Relaxed structures from a DFT study of atomic H adsorbed on Rh(111) precovered with 7.9 O per nm²

They can include metastable forms and reference structures, such as a clean host or a free molecule. Learned potentials proposed many of the starting structures, and made any amorphous part.

A slab (O8Rh64), relaxed in rev-vdW-DF2 with the first 32 atoms held:
72
Lattice="10.7803 0 0 -5.3901 9.336 0 0 0 22.5" pbc="T T F"
Rh 0 1.556 6
Rh 2.695 1.556 6
Rh 5.39 1.556 6
Rh 8.085 1.556 6
Rh -1.347 3.89 6
Rh 1.347 3.89 6
Rh 4.043 3.89 6
Rh 6.738 3.89 6
Rh -2.695 6.224 6
Rh 0 6.224 6
Rh 2.695 6.224 6
Rh 5.39 6.224 6
Rh -4.043 8.558 6
Rh -1.348 8.558 6
Rh 1.348 8.558 6
Rh 4.043 8.558 6
Rh 1.347 0.778 8.2
Rh 4.043 0.778 8.2
Rh 6.738 0.778 8.2
Rh 9.433 0.778 8.2
Rh 0 3.112 8.2
Rh 2.695 3.112 8.2
Rh 5.39 3.112 8.2
Rh 8.085 3.112 8.2
Rh -1.347 5.446 8.2
Rh 1.347 5.446 8.2
Rh 4.043 5.446 8.2
Rh 6.738 5.446 8.2
Rh -2.695 7.78 8.2
Rh 0 7.78 8.2
Rh 2.695 7.78 8.2
Rh 5.39 7.78 8.2
Rh 2.696 0.002 10.35
Rh 8.079 0.001 10.329
Rh 6.732 2.324 10.35
Rh 0 4.666 10.334
Rh 2.701 4.665 10.332
Rh 5.402 4.664 10.349
Rh 1.352 2.343 10.387
Rh 4.037 2.331 10.401
Rh 9.417 2.322 10.404
Rh -2.695 4.673 10.365
Rh -4.033 7.008 10.401
Rh -1.335 7.012 10.395
Rh 1.347 6.995 10.41
Rh 4.039 7.004 10.388
Rh -0.001 9.333 10.401
Rh 5.389 9.329 10.37
Rh -0.002 1.629 12.545
Rh 6.757 3.883 12.54
Rh 5.415 1.603 12.64
Rh -1.331 3.869 12.551
Rh 1.356 3.903 12.605
Rh 4.066 3.924 12.572
Rh -2.757 6.189 12.641
Rh 5.401 6.22 12.582
Rh 1.358 8.552 12.586
Rh 4.015 8.582 12.562
Rh 2.695 1.642 12.706
Rh 8.138 1.582 12.727
Rh 2.722 6.227 12.664
Rh 0.007 6.255 12.703
Rh -4.128 8.558 12.681
Rh -1.326 8.588 12.707
O -1.389 5.341 13.842
O 1.226 0.864 13.861
O 4.094 0.855 13.896
O 6.745 2.462 13.887
O 1.368 5.393 13.877
O 4.146 5.422 13.868
O -2.739 7.753 13.854
O 2.687 9.231 13.874

A slab (O8Rh64), relaxed in rev-vdW-DF2 with the first 32 atoms held:
72
Lattice="10.7803 0 0 -5.3901 9.336 0 0 0 22.5" pbc="T T F"
Rh 0 1.556 6
Rh 2.695 1.556 6
Rh 5.39 1.556 6
Rh 8.085 1.556 6
Rh -1.347 3.89 6
Rh 1.347 3.89 6
Rh 4.043 3.89 6
Rh 6.738 3.89 6
Rh -2.695 6.224 6
Rh 0 6.224 6
Rh 2.695 6.224 6
Rh 5.39 6.224 6
Rh -4.043 8.558 6
Rh -1.348 8.558 6
Rh 1.348 8.558 6
Rh 4.043 8.558 6
Rh 1.347 0.778 8.2
Rh 4.043 0.778 8.2
Rh 6.738 0.778 8.2
Rh 9.433 0.778 8.2
Rh 0 3.112 8.2
Rh 2.695 3.112 8.2
Rh 5.39 3.112 8.2
Rh 8.085 3.112 8.2
Rh -1.347 5.446 8.2
Rh 1.347 5.446 8.2
Rh 4.043 5.446 8.2
Rh 6.738 5.446 8.2
Rh -2.695 7.78 8.2
Rh 0 7.78 8.2
Rh 2.695 7.78 8.2
Rh 5.39 7.78 8.2
Rh -0.002 4.666 10.339
Rh 2.693 4.666 10.339
Rh 5.388 4.666 10.339
Rh 8.084 4.666 10.339
Rh -2.697 9.334 10.339
Rh -0.002 9.334 10.339
Rh 2.693 9.334 10.339
Rh 5.389 9.334 10.339
Rh -1.346 2.338 10.402
Rh 1.349 2.338 10.402
Rh 4.044 2.338 10.402
Rh 6.739 2.338 10.402
Rh -4.041 7.006 10.402
Rh -1.346 7.006 10.402
Rh 1.349 7.006 10.402
Rh 4.044 7.006 10.402
Rh -1.35 3.922 12.595
Rh 1.345 3.922 12.595
Rh 4.04 3.922 12.595
Rh 6.735 3.922 12.595
Rh -4.045 8.59 12.595
Rh -1.35 8.59 12.595
Rh 1.345 8.59 12.595
Rh 4.04 8.59 12.595
Rh 0.003 1.651 12.66
Rh 2.698 1.651 12.661
Rh 5.392 1.651 12.661
Rh 8.088 1.652 12.66
Rh -2.693 6.319 12.661
Rh 0.003 6.319 12.66
Rh 2.697 6.319 12.661
Rh 5.393 6.32 12.661
O 1.35 0.767 13.841
O 4.044 0.768 13.842
O 6.74 0.768 13.841
O 9.435 0.768 13.841
O -1.346 5.436 13.841
O 1.349 5.436 13.842
O 4.044 5.436 13.841
O 6.739 5.436 13.841

A slab (O8Rh64), relaxed in rev-vdW-DF2 with the first 32 atoms held:
72
Lattice="10.7803 0 0 -5.3901 9.336 0 0 0 22.5" pbc="T T F"
Rh 0 1.556 6
Rh 2.695 1.556 6
Rh 5.39 1.556 6
Rh 8.085 1.556 6
Rh -1.347 3.89 6
Rh 1.347 3.89 6
Rh 4.043 3.89 6
Rh 6.738 3.89 6
Rh -2.695 6.224 6
Rh 0 6.224 6
Rh 2.695 6.224 6
Rh 5.39 6.224 6
Rh -4.043 8.558 6
Rh -1.348 8.558 6
Rh 1.348 8.558 6
Rh 4.043 8.558 6
Rh 1.347 0.778 8.2
Rh 4.043 0.778 8.2
Rh 6.738 0.778 8.2
Rh 9.433 0.778 8.2
Rh 0 3.112 8.2
Rh 2.695 3.112 8.2
Rh 5.39 3.112 8.2
Rh 8.085 3.112 8.2
Rh -1.347 5.446 8.2
Rh 1.347 5.446 8.2
Rh 4.043 5.446 8.2
Rh 6.738 5.446 8.2
Rh -2.695 7.78 8.2
Rh 0 7.78 8.2
Rh 2.695 7.78 8.2
Rh 5.39 7.78 8.2
Rh 1.344 2.335 10.335
Rh 4.04 2.335 10.335
Rh 6.735 2.335 10.335
Rh 9.43 2.335 10.335
Rh -1.351 7.003 10.335
Rh 1.345 7.003 10.335
Rh 4.04 7.003 10.335
Rh 6.735 7.003 10.335
Rh 0.002 0.006 10.398
Rh 2.697 0.006 10.398
Rh 5.392 0.006 10.398
Rh 8.088 0.006 10.398
Rh -2.693 4.674 10.398
Rh 0.002 4.674 10.398
Rh 2.697 4.674 10.398
Rh 5.393 4.674 10.398
Rh -1.349 3.865 12.578
Rh 1.346 3.865 12.578
Rh 4.041 3.865 12.578
Rh 6.737 3.865 12.578
Rh -4.044 8.534 12.578
Rh -1.349 8.533 12.578
Rh 1.346 8.533 12.578
Rh 4.042 8.533 12.578
Rh -0.01 1.458 12.681
Rh 2.685 1.458 12.681
Rh 5.38 1.458 12.681
Rh 8.075 1.458 12.681
Rh -2.705 6.126 12.681
Rh -0.01 6.126 12.681
Rh 2.685 6.126 12.681
Rh 5.38 6.126 12.681
O -1.359 2.373 13.836
O 1.336 2.371 13.836
O 4.031 2.372 13.837
O 6.727 2.372 13.836
O -4.054 7.04 13.836
O -1.359 7.039 13.836
O 1.336 7.04 13.837
O 4.031 7.04 13.836

A slab (O8Rh64), relaxed in rev-vdW-DF2 with the first 32 atoms held:
72
Lattice="10.7803 0 0 -5.3901 9.336 0 0 0 22.5" pbc="T T F"
Rh 0 1.556 6
Rh 2.695 1.556 6
Rh 5.39 1.556 6
Rh 8.085 1.556 6
Rh -1.347 3.89 6
Rh 1.347 3.89 6
Rh 4.043 3.89 6
Rh 6.738 3.89 6
Rh -2.695 6.224 6
Rh 0 6.224 6
Rh 2.695 6.224 6
Rh 5.39 6.224 6
Rh -4.043 8.558 6
Rh -1.348 8.558 6
Rh 1.348 8.558 6
Rh 4.043 8.558 6
Rh 1.347 0.778 8.2
Rh 4.043 0.778 8.2
Rh 6.738 0.778 8.2
Rh 9.433 0.778 8.2
Rh 0 3.112 8.2
Rh 2.695 3.112 8.2
Rh 5.39 3.112 8.2
Rh 8.085 3.112 8.2
Rh -1.347 5.446 8.2
Rh 1.347 5.446 8.2
Rh 4.043 5.446 8.2
Rh 6.738 5.446 8.2
Rh -2.695 7.78 8.2
Rh 0 7.78 8.2
Rh 2.695 7.78 8.2
Rh 5.39 7.78 8.2
Rh 2.694 0.005 10.34
Rh 5.4 4.668 10.335
Rh 2.693 9.333 10.329
Rh 0.002 0 10.382
Rh 5.387 0 10.406
Rh 1.352 2.341 10.39
Rh 4.047 2.341 10.371
Rh 6.752 2.309 10.391
Rh 9.43 2.335 10.358
Rh -0.001 4.664 10.35
Rh 2.706 4.66 10.357
Rh 8.086 4.663 10.385
Rh -4.038 6.993 10.383
Rh -1.336 7.008 10.388
Rh 1.345 6.997 10.407
Rh 4.034 7.004 10.366
Rh 0.073 1.554 12.576
Rh 2.662 1.598 12.611
Rh -1.407 3.861 12.634
Rh 1.392 3.852 12.595
Rh 6.74 3.882 12.564
Rh -2.769 6.188 12.638
Rh 2.695 6.225 12.636
Rh 5.381 6.259 12.569
Rh -4.112 8.552 12.575
Rh 1.351 8.557 12.573
Rh 4.054 8.558 12.576
Rh 8.111 1.524 12.701
Rh 5.399 1.557 12.669
Rh 4.071 3.907 12.724
Rh -0.003 6.232 12.69
Rh -1.361 8.558 12.687
O -2.835 7.801 13.848
O 3.965 0.829 13.863
O -1.203 2.295 13.862
O 5.512 3.137 13.881
O -1.395 5.418 13.866
O 1.359 5.36 13.857
O 4.12 5.552 13.877
O 2.68 9.193 13.867

A slab (HO8Rh64), relaxed in rev-vdW-DF2 with the first 32 atoms held:
73
Lattice="10.7803 0 0 -5.3901 9.336 0 0 0 20" pbc="T T F"
Rh 0 1.556 6
Rh 2.695 1.556 6
Rh 5.39 1.556 6
Rh 8.085 1.556 6
Rh -1.347 3.89 6
Rh 1.347 3.89 6
Rh 4.043 3.89 6
Rh 6.738 3.89 6
Rh -2.695 6.224 6
Rh 0 6.224 6
Rh 2.695 6.224 6
Rh 5.39 6.224 6
Rh -4.043 8.558 6
Rh -1.348 8.558 6
Rh 1.348 8.558 6
Rh 4.043 8.558 6
Rh 1.347 0.778 8.2
Rh 4.043 0.778 8.2
Rh 6.738 0.778 8.2
Rh 9.433 0.778 8.2
Rh 0 3.112 8.2
Rh 2.695 3.112 8.2
Rh 5.39 3.112 8.2
Rh 8.085 3.112 8.2
Rh -1.347 5.446 8.2
Rh 1.347 5.446 8.2
Rh 4.043 5.446 8.2
Rh 6.738 5.446 8.2
Rh -2.695 7.78 8.2
Rh 0 7.78 8.2
Rh 2.695 7.78 8.2
Rh 5.39 7.78 8.2
Rh -0.001 0.001 10.348
Rh 2.696 4.674 10.341
Rh 8.084 4.664 10.339
Rh -0.006 9.33 10.311
Rh -1.342 2.345 10.384
Rh 1.34 2.339 10.389
Rh 4.045 2.317 10.364
Rh 6.738 2.325 10.379
Rh 0.007 4.662 10.366
Rh 5.382 4.668 10.386
Rh -4.029 7.006 10.38
Rh -1.353 7 10.415
Rh 1.335 7.008 10.37
Rh 4.049 7.003 10.412
Rh -2.699 9.334 10.407
Rh 2.696 9.324 10.374
Rh 2.718 1.573 12.625
Rh 5.434 1.55 12.58
Rh 8.071 1.632 12.55
Rh 4.05 3.846 12.574
Rh 6.703 3.823 12.576
Rh -1.344 3.893 12.607
Rh -0.001 6.248 12.648
Rh 2.658 6.29 12.587
Rh -1.333 8.587 12.584
Rh 1.306 8.587 12.575
Rh -0.031 1.614 12.706
Rh 1.365 3.9 12.71
Rh -2.693 6.233 12.682
Rh 5.347 6.191 12.656
Rh -4.03 8.541 12.681
Rh 3.951 8.575 12.691
H 4.026 5.424 13.55
O 6.731 5.321 13.844
O 5.376 0.024 13.868
O 1.392 0.786 13.854
O 9.285 0.865 13.874
O 2.793 3.108 13.884
O -1.339 5.399 13.867
O 1.384 5.546 13.88
O 5.358 7.773 13.861

A slab (HO8Rh64), relaxed in rev-vdW-DF2 with the first 32 atoms held:
73
Lattice="10.7803 0 0 -5.3901 9.336 0 0 0 20" pbc="T T F"
Rh 0 1.556 6
Rh 2.695 1.556 6
Rh 5.39 1.556 6
Rh 8.085 1.556 6
Rh -1.347 3.89 6
Rh 1.347 3.89 6
Rh 4.043 3.89 6
Rh 6.738 3.89 6
Rh -2.695 6.224 6
Rh 0 6.224 6
Rh 2.695 6.224 6
Rh 5.39 6.224 6
Rh -4.043 8.558 6
Rh -1.348 8.558 6
Rh 1.348 8.558 6
Rh 4.043 8.558 6
Rh 1.347 0.778 8.2
Rh 4.043 0.778 8.2
Rh 6.738 0.778 8.2
Rh 9.433 0.778 8.2
Rh 0 3.112 8.2
Rh 2.695 3.112 8.2
Rh 5.39 3.112 8.2
Rh 8.085 3.112 8.2
Rh -1.347 5.446 8.2
Rh 1.347 5.446 8.2
Rh 4.043 5.446 8.2
Rh 6.738 5.446 8.2
Rh -2.695 7.78 8.2
Rh 0 7.78 8.2
Rh 2.695 7.78 8.2
Rh 5.39 7.78 8.2
Rh 8.084 0.002 10.345
Rh 0 4.667 10.338
Rh 2.693 4.667 10.337
Rh 5.387 4.667 10.337
Rh 8.083 4.667 10.337
Rh -5.39 9.334 10.337
Rh -2.697 9.332 10.34
Rh -0.003 9.334 10.335
Rh -1.345 2.34 10.401
Rh 1.351 2.336 10.396
Rh 4.044 2.338 10.398
Rh 6.74 2.339 10.4
Rh -4.043 7.007 10.405
Rh -1.344 7.006 10.404
Rh 1.349 7.01 10.415
Rh 4.044 7.01 10.414
Rh -1.352 3.924 12.591
Rh 1.341 3.909 12.59
Rh 4.043 3.908 12.59
Rh 6.736 3.924 12.592
Rh -4.044 8.583 12.6
Rh -1.35 8.583 12.597
Rh 1.322 8.61 12.617
Rh 4.061 8.612 12.618
Rh 2.697 1.643 12.652
Rh 0.008 1.652 12.653
Rh 5.388 1.653 12.653
Rh 8.089 1.664 12.663
Rh -2.694 6.316 12.663
Rh -0.004 6.305 12.668
Rh 2.695 6.272 12.683
Rh 5.396 6.307 12.666
H 2.702 7.851 13.576
O 1.354 0.764 13.841
O 4.041 0.765 13.84
O -1.353 5.429 13.848
O 6.744 5.431 13.848
O 6.728 0.823 13.854
O 9.449 0.825 13.856
O 1.328 5.391 13.856
O 4.065 5.391 13.853

A slab (HO8Rh64), relaxed in rev-vdW-DF2 with the first 32 atoms held:
73
Lattice="10.7803 0 0 -5.3901 9.336 0 0 0 20" pbc="T T F"
Rh 0 1.556 6
Rh 2.695 1.556 6
Rh 5.39 1.556 6
Rh 8.085 1.556 6
Rh -1.347 3.89 6
Rh 1.347 3.89 6
Rh 4.043 3.89 6
Rh 6.738 3.89 6
Rh -2.695 6.224 6
Rh 0 6.224 6
Rh 2.695 6.224 6
Rh 5.39 6.224 6
Rh -4.043 8.558 6
Rh -1.348 8.558 6
Rh 1.348 8.558 6
Rh 4.043 8.558 6
Rh 1.347 0.778 8.2
Rh 4.043 0.778 8.2
Rh 6.738 0.778 8.2
Rh 9.433 0.778 8.2
Rh 0 3.112 8.2
Rh 2.695 3.112 8.2
Rh 5.39 3.112 8.2
Rh 8.085 3.112 8.2
Rh -1.347 5.446 8.2
Rh 1.347 5.446 8.2
Rh 4.043 5.446 8.2
Rh 6.738 5.446 8.2
Rh -2.695 7.78 8.2
Rh 0 7.78 8.2
Rh 2.695 7.78 8.2
Rh 5.39 7.78 8.2
Rh 2.696 4.674 10.339
Rh 8.084 4.661 10.343
Rh -0.004 9.332 10.334
Rh 2.695 9.334 10.335
Rh 5.391 9.333 10.334
Rh 2.692 0.004 10.361
Rh -1.347 2.338 10.406
Rh 1.347 2.34 10.413
Rh 4.047 2.325 10.382
Rh 6.738 2.337 10.404
Rh 0.007 4.66 10.372
Rh 5.379 4.661 10.369
Rh -4.032 7.008 10.375
Rh -1.348 6.998 10.396
Rh 1.339 7.015 10.378
Rh 4.046 7.001 10.393
Rh -1.348 3.902 12.607
Rh 4.045 3.906 12.593
Rh 6.697 3.926 12.597
Rh 2.711 6.344 12.602
Rh 5.37 6.283 12.597
Rh -1.356 8.54 12.579
Rh 4.038 8.546 12.59
Rh -4.058 8.556 12.576
Rh 1.345 8.589 12.581
Rh -0.03 1.605 12.666
Rh 5.43 1.602 12.665
Rh 8.081 1.638 12.671
Rh 1.348 3.938 12.687
Rh -2.717 6.289 12.663
Rh -0.006 6.322 12.654
Rh 2.69 1.591 12.757
H 4.048 5.503 13.559
O 4.093 0.684 13.839
O 9.411 0.722 13.846
O -1.354 5.422 13.841
O 1.292 0.685 13.854
O 6.755 0.743 13.863
O 2.751 3.221 13.898
O 6.678 5.453 13.856
O 1.386 5.59 13.853

A slab (HO8Rh64), relaxed in rev-vdW-DF2 with the first 32 atoms held:
73
Lattice="10.7803 0 0 -5.3901 9.336 0 0 0 20" pbc="T T F"
Rh 0 1.556 6
Rh 2.695 1.556 6
Rh 5.39 1.556 6
Rh 8.085 1.556 6
Rh -1.347 3.89 6
Rh 1.347 3.89 6
Rh 4.043 3.89 6
Rh 6.738 3.89 6
Rh -2.695 6.224 6
Rh 0 6.224 6
Rh 2.695 6.224 6
Rh 5.39 6.224 6
Rh -4.043 8.558 6
Rh -1.348 8.558 6
Rh 1.348 8.558 6
Rh 4.043 8.558 6
Rh 1.347 0.778 8.2
Rh 4.043 0.778 8.2
Rh 6.738 0.778 8.2
Rh 9.433 0.778 8.2
Rh 0 3.112 8.2
Rh 2.695 3.112 8.2
Rh 5.39 3.112 8.2
Rh 8.085 3.112 8.2
Rh -1.347 5.446 8.2
Rh 1.347 5.446 8.2
Rh 4.043 5.446 8.2
Rh 6.738 5.446 8.2
Rh -2.695 7.78 8.2
Rh 0 7.78 8.2
Rh 2.695 7.78 8.2
Rh 5.39 7.78 8.2
Rh 1.346 2.332 10.339
Rh 4.04 2.328 10.339
Rh 6.736 2.32 10.337
Rh 9.433 2.327 10.341
Rh -4.045 7.031 10.333
Rh -1.341 7.004 10.341
Rh 1.346 6.999 10.341
Rh 4.032 7.005 10.34
Rh 0.002 0.005 10.406
Rh 2.699 0.005 10.405
Rh 5.393 0.002 10.403
Rh 8.087 0.003 10.404
Rh -2.666 4.66 10.396
Rh 0.006 4.671 10.409
Rh 2.695 4.671 10.409
Rh 5.366 4.662 10.397
H 6.764 5.371 11.532
Rh -0.001 1.588 12.596
Rh 2.692 1.587 12.596
Rh 5.385 1.58 12.594
Rh 8.085 1.581 12.595
Rh -2.673 6.269 12.644
Rh 0.003 6.252 12.601
Rh 2.69 6.252 12.603
Rh 5.365 6.267 12.638
Rh -1.333 3.974 12.682
Rh 1.351 3.981 12.668
Rh 4.036 3.973 12.681
Rh 6.738 3.953 12.72
Rh 1.351 8.649 12.661
Rh -4.04 8.66 12.672
Rh -1.34 8.657 12.663
Rh 4.042 8.656 12.663
O 0.005 7.767 13.845
O 2.695 7.768 13.846
O 0.012 3.091 13.856
O 2.69 3.091 13.855
O 5.375 3.071 13.866
O 8.106 3.074 13.865
O -2.685 7.801 13.862
O 5.387 7.796 13.859

A slab (HO8Rh64), relaxed in rev-vdW-DF2 with the first 32 atoms held:
73
Lattice="10.7803 0 0 -5.3901 9.336 0 0 0 20" pbc="T T F"
Rh 0 1.556 6
Rh 2.695 1.556 6
Rh 5.39 1.556 6
Rh 8.085 1.556 6
Rh -1.347 3.89 6
Rh 1.347 3.89 6
Rh 4.043 3.89 6
Rh 6.738 3.89 6
Rh -2.695 6.224 6
Rh 0 6.224 6
Rh 2.695 6.224 6
Rh 5.39 6.224 6
Rh -4.043 8.558 6
Rh -1.348 8.558 6
Rh 1.348 8.558 6
Rh 4.043 8.558 6
Rh 1.347 0.778 8.2
Rh 4.043 0.778 8.2
Rh 6.738 0.778 8.2
Rh 9.433 0.778 8.2
Rh 0 3.112 8.2
Rh 2.695 3.112 8.2
Rh 5.39 3.112 8.2
Rh 8.085 3.112 8.2
Rh -1.347 5.446 8.2
Rh 1.347 5.446 8.2
Rh 4.043 5.446 8.2
Rh 6.738 5.446 8.2
Rh -2.695 7.78 8.2
Rh 0 7.78 8.2
Rh 2.695 7.78 8.2
Rh 5.39 7.78 8.2
Rh 0 0.003 10.343
Rh 8.078 0.005 10.329
Rh 4.043 2.342 10.349
Rh -2.696 4.668 10.328
Rh 0.001 4.661 10.34
Rh 2.699 4.664 10.344
Rh 5.383 4.669 10.346
Rh -2.693 9.334 10.345
Rh -1.345 2.335 10.417
Rh 1.367 2.338 10.434
Rh 6.737 2.354 10.392
Rh -4.041 7.009 10.388
Rh -1.342 6.984 10.363
Rh 1.347 6.997 10.381
Rh 4.044 7.012 10.39
Rh -0.011 9.335 10.382
Rh 2.692 6.231 12.548
Rh -0.007 1.542 12.593
Rh 5.397 1.548 12.552
Rh 8.04 1.519 12.581
Rh -2.697 6.203 12.559
Rh -0.007 6.229 12.601
Rh 5.384 6.243 12.564
Rh -1.356 8.499 12.582
Rh 1.319 8.537 12.607
Rh 2.686 1.522 12.709
Rh -1.359 3.8 12.694
Rh 1.312 3.836 12.689
Rh 6.758 3.83 12.673
Rh -4.07 8.473 12.676
Rh 4.006 8.491 12.71
Rh 4.026 3.864 12.819
H 0.015 7.77 13.624
O -2.694 4.732 13.842
O 5.446 4.792 13.848
O 7.978 0.032 13.876
O -0.025 0.065 13.859
O 4.144 2.178 13.894
O -0.035 4.71 13.855
O 2.616 4.811 13.862
O -2.662 9.2 13.863

A slab (O8Rh64), relaxed in rev-vdW-DF2 with the first 32 atoms held:
72
Lattice="10.7803 0 0 -5.3901 9.336 0 0 0 20" pbc="T T F"
Rh 0 1.556 6
Rh 2.695 1.556 6
Rh 5.39 1.556 6
Rh 8.085 1.556 6
Rh -1.347 3.89 6
Rh 1.347 3.89 6
Rh 4.043 3.89 6
Rh 6.738 3.89 6
Rh -2.695 6.224 6
Rh 0 6.224 6
Rh 2.695 6.224 6
Rh 5.39 6.224 6
Rh -4.043 8.558 6
Rh -1.348 8.558 6
Rh 1.348 8.558 6
Rh 4.043 8.558 6
Rh 1.347 0.778 8.2
Rh 4.043 0.778 8.2
Rh 6.738 0.778 8.2
Rh 9.433 0.778 8.2
Rh 0 3.112 8.2
Rh 2.695 3.112 8.2
Rh 5.39 3.112 8.2
Rh 8.085 3.112 8.2
Rh -1.347 5.446 8.2
Rh 1.347 5.446 8.2
Rh 4.043 5.446 8.2
Rh 6.738 5.446 8.2
Rh -2.695 7.78 8.2
Rh 0 7.78 8.2
Rh 2.695 7.78 8.2
Rh 5.39 7.78 8.2
Rh -0.002 4.663 10.339
Rh 2.693 4.664 10.339
Rh 5.388 4.664 10.339
Rh 8.083 4.663 10.34
Rh -2.697 9.331 10.339
Rh -0.002 9.332 10.339
Rh 2.693 9.332 10.339
Rh 5.388 9.332 10.339
Rh -1.346 2.336 10.402
Rh 1.349 2.335 10.402
Rh 4.043 2.335 10.401
Rh 6.738 2.336 10.402
Rh -4.042 7.003 10.401
Rh -1.347 7.003 10.402
Rh 1.348 7.004 10.402
Rh 4.043 7.004 10.402
Rh -1.352 3.914 12.596
Rh 1.343 3.914 12.596
Rh 4.037 3.914 12.595
Rh 6.733 3.914 12.596
Rh -4.047 8.582 12.595
Rh -1.352 8.582 12.595
Rh 1.344 8.583 12.595
Rh 4.038 8.584 12.595
Rh 0 1.644 12.662
Rh 2.696 1.644 12.661
Rh 5.391 1.644 12.662
Rh 8.086 1.645 12.662
Rh -2.695 6.311 12.661
Rh 0 6.312 12.661
Rh 2.695 6.313 12.661
Rh 5.39 6.312 12.66
O 1.347 0.76 13.841
O 4.043 0.76 13.841
O 6.739 0.759 13.842
O 9.432 0.759 13.843
O -1.348 5.428 13.841
O 1.348 5.428 13.842
O 4.042 5.428 13.841
O 6.737 5.428 13.841
